Relaxed surfaces of CuIn2PSe2 (I-4m2)

Miller indices refer to the conventional cell with roughly a = 4.2 Å, c = 17.6 Å. A slab's termination, or an adsorbate's site, needn't be the most stable one. Unless it was free, the lattice is the bulk crystal's, which may come from another functional.

A (001) slab (4 Cu, 8 In, 4 P and 8 Se atoms), relaxed in r2SCAN+rVV10:
24
Lattice="5.8414 0 0 0 5.8414 0 0 0 31.6752" pbc="T T F"
Cu 0 0 8.352
Se 4.256 1.586 8.382
Se 1.586 4.256 8.382
In 2.921 0 10.009
In 0 2.921 10.009
P 1.455 1.455 11.501
P 4.387 4.387 11.501
In 0 0 12.987
In 2.921 2.921 12.972
Se 4.378 1.463 14.584
Se 1.463 4.378 14.584
Cu 2.921 0 15.838
Cu 0 2.921 15.838
Se 1.457 1.457 17.091
Se 4.384 4.384 17.091
In 0 0 18.703
In 2.921 2.921 18.689
P 4.376 1.466 20.174
P 1.466 4.376 20.174
In 2.921 0 21.666
In 0 2.921 21.666
Se 1.335 1.335 23.293
Cu 2.921 2.921 23.323
Se 4.506 4.506 23.293

A (001) slab (2 Cu, 4 In, 2 P and 4 Se atoms), relaxed in r2SCAN+rVV10 with the first 6 atoms held:
12
Lattice="4.1305 0 0 0 4.1305 0 0 0 30.4234" pbc="T T F"
P 0 2.065 11.504
In 0 0 12.981
Se 2.065 0 14.586
Cu 2.065 2.065 15.838
Se 0 2.065 17.089
In 0 0 18.694
Cu 0 0 7.52
Se 2.065 0 8.299
In 2.065 2.065 10.048
P 2.065 0 20.122
In 2.065 2.065 21.668
Se 0 2.065 23.196
